Relaxed surfaces of AsBrZn2 (Pna21)

Miller indices refer to the conventional cell with roughly a = 7.1 Å, b = 8.2 Å, c = 6.7 Å. A slab's termination, or an adsorbate's site, needn't be the most stable one. Unless it was free, the lattice is the bulk crystal's, which may come from another functional.

A (010) slab (8 As, 8 Br and 16 Zn atoms), relaxed in r2SCAN+rVV10:
32
Lattice="6.7257 0 0 0 7.1872 0 0 0 28.5722" pbc="T T F"
As 6.527 4.197 6.357
Br 3.481 6.695 7.214
Zn 5.852 6.093 7.561
Zn 1.522 3.712 7.822
Zn 5.053 3.354 7.948
Br 0.072 0.499 9.121
As 3.175 2.889 9.232
Zn 2.899 0.538 9.415
Zn 2.817 4.307 11.11
Br 0.142 4.35 11.23
As 3.539 6.523 11.325
Zn 5.878 6.763 11.548
Zn 2.456 0.506 13.051
As 0.144 0.873 13.249
Br 3.534 3.039 13.27
Zn 6.287 3.151 13.455
Zn 6.287 6.744 15.117
As 0.144 4.467 15.323
Br 3.534 6.632 15.302
Zn 2.456 4.1 15.521
Zn 5.878 3.169 17.024
As 3.539 2.929 17.247
Br 0.142 0.756 17.342
Zn 2.817 0.713 17.462
Zn 2.899 4.132 19.157
As 3.175 6.483 19.34
Br 0.072 4.092 19.451
Zn 5.053 6.947 20.625
Zn 1.522 0.119 20.75
Zn 5.852 2.499 21.011
Br 3.481 3.101 21.358
As 6.527 0.603 22.215

A (010) slab (8 As, 8 Br and 16 Zn atoms), relaxed in r2SCAN+rVV10 with the first 14 atoms held:
32
Lattice="6.7257 0 0 0 7.1872 0 0 0 28.5953" pbc="T T F"
As 6.713 0.748 11.244
Br 3.366 2.958 11.267
Zn 6.057 2.995 11.485
Zn 6.057 6.588 13.059
As 6.713 4.341 13.3
Br 3.366 6.551 13.277
Zn 2.306 3.992 13.523
Zn 5.669 3.195 15.073
Br 0.003 0.636 15.318
As 3.35 2.846 15.295
Zn 2.695 0.599 15.537
Zn 2.695 4.192 17.11
Br 0.003 4.23 17.328
As 3.35 6.44 17.351
As 3.273 3.112 6.549
Br 0.041 0.825 7.314
Zn 5.354 2.849 7.568
Zn 2.715 1.191 7.765
Zn 2.764 4.54 8.325
Br 6.693 4.297 9.111
As 3.334 6.63 9.213
Zn 5.674 6.87 9.421
Zn 2.329 0.484 11.102
Zn 5.692 6.703 17.494
Zn 2.311 0.317 19.174
As 6.697 0.557 19.383
Br 3.33 2.89 19.484
Zn 6.127 2.647 20.27
Zn 6.078 5.996 20.83
Zn 1.991 4.338 21.027
Br 3.404 6.363 21.281
As 6.636 4.076 22.047

A (011) slab (8 As, 8 Br and 16 Zn atoms), relaxed in r2SCAN+rVV10 with the first 14 atoms held:
32
Lattice="7.1872 0 0 0 10.5303 0 0 0 23.3177" pbc="T T F"
As 2.846 1.745 9.531
As 0.748 7.01 9.531
Zn 4.192 3.56 10.185
Zn 6.588 8.825 10.185
As 6.44 3.327 10.844
As 4.341 8.592 10.844
Zn 3.195 0.093 11.173
Zn 0.398 5.358 11.173
Br 2.958 4.871 12.145
Br 0.636 10.136 12.145
Zn 6.789 2.018 12.77
Zn 3.992 7.283 12.77
Br 4.23 1.152 13.429
Br 6.551 6.417 13.429
Br 0.236 3.643 6.973
Br 3.358 8.908 6.973
Zn 4.1 0.255 8.238
Zn 6.681 5.52 8.238
Br 6.581 0.104 8.258
Br 4.2 5.37 8.258
Zn 0.546 2.299 9.112
Zn 3.048 7.564 9.112
Zn 3.084 3.275 14.65
Zn 0.51 8.54 14.65
As 0.746 2.778 14.706
As 2.848 8.043 14.706
Zn 6.192 4.291 15.2
Zn 4.589 9.556 15.2
Zn 0.08 0.866 15.818
Zn 3.514 6.131 15.818
As 4.286 4.094 16.53
As 6.495 9.359 16.53

A (100) slab (8 As, 8 Br and 16 Zn atoms), relaxed in r2SCAN+rVV10:
32
Lattice="6.7257 0 0 0 8.1026 0 0 0 26.2159" pbc="T T F"
As 3.214 2.835 6.364
Br 3.371 7.026 7.25
Zn 5.15 3.513 7.428
Zn 2.231 4.595 7.578
Zn 5.692 6.917 7.926
Br 6.69 0.99 8.309
Zn 2.931 1.516 8.287
As 0.021 4.901 8.419
As 3.419 1.102 10.552
Br 3.484 5.084 10.747
Zn 6.181 5.191 10.735
Zn 5.734 0.812 10.905
Zn 2.405 7.333 11.581
Zn 2.85 2.877 11.99
Br 0.104 3.032 12.004
As 0.088 7.104 11.958
Zn 6.213 6.928 14.226
Br 3.467 7.083 14.212
As 3.451 3.052 14.258
Zn 5.768 3.282 14.635
Zn 2.371 4.863 15.311
Br 0.121 1.033 15.469
Zn 2.818 1.14 15.481
As 0.056 5.153 15.664
As 3.384 0.85 17.797
Br 3.327 5.041 17.906
Zn 6.294 5.567 17.929
Zn 2.329 2.865 18.29
Zn 5.594 0.544 18.638
Zn 1.787 7.565 18.788
Br 0.008 2.975 18.966
As 6.577 6.887 19.852

A (110) slab (16 As, 16 Br and 32 Zn atoms), relaxed in r2SCAN+rVV10 with the first 24 atoms held:
64
Lattice="10.8309 0 0 0 13.4514 0 0 0 24.6935" pbc="T T F"
Zn 8.478 4.031 10.819
Zn 8.478 10.757 10.819
Br 8.34 6.723 10.992
Br 8.34 13.449 10.992
Br 5.968 3.36 11.395
Br 5.968 10.086 11.395
Zn 5.83 0.668 11.568
Zn 5.83 7.394 11.568
Br 1.397 6.723 12.347
Br 1.397 13.449 12.347
Zn 1.209 4.031 12.464
Zn 1.209 10.757 12.464
As 9.789 3.375 12.661
As 9.789 10.101 12.661
Zn 9.854 1.057 13.07
Zn 9.854 7.783 13.07
Zn 4.967 4.42 13.666
Zn 4.967 11.146 13.666
As 5.365 0.012 13.779
As 5.365 6.738 13.779
As 2.881 3.375 13.985
As 2.881 10.101 13.985
Zn 3.279 1.057 14.098
Zn 3.279 7.783 14.098
As 4.878 3.798 6.611
As 4.839 10.356 6.597
Br 7.454 6.973 7.171
Zn 7.023 4.453 7.366
Zn 6.99 10.521 7.43
As 0.98 0.255 7.646
As 0.876 7.03 7.672
Zn 4.877 2.063 8.138
Zn 9.616 7.983 8.127
Zn 4.891 8.559 8.107
Zn 10.083 1.622 8.289
Zn 4.346 5.144 8.431
Zn 10.712 5.102 8.424
Zn 4.484 11.822 8.372
Zn 10.691 11.837 8.396
As 8.903 3.601 8.538
As 8.985 10.253 8.567
Zn 2.153 0.882 9.617
Zn 2.014 7.719 9.614
As 4.485 0.321 9.651
As 4.307 7.04 9.783
Br 1.961 3.493 10.084
Br 1.92 10.315 10.066
Zn 8.855 4.418 14.523
Zn 8.988 11.273 14.51
Zn 7.086 7.804 14.947
As 9.011 0.092 15.104
As 9.156 6.715 15.135
Br 6.741 3.487 15.391
Br 6.796 10.175 15.459
Zn 6.727 0.773 15.612
Zn 1.806 4.304 15.794
Zn 1.879 11.132 15.786
Zn 10.802 0.966 16.242
Zn 0.043 7.82 16.187
Br 2.202 6.675 16.503
Br 2.203 13.442 16.549
Br 0.046 3.285 17.097
Br 0.111 10.058 17.101
Br 5.902 0.571 17.771
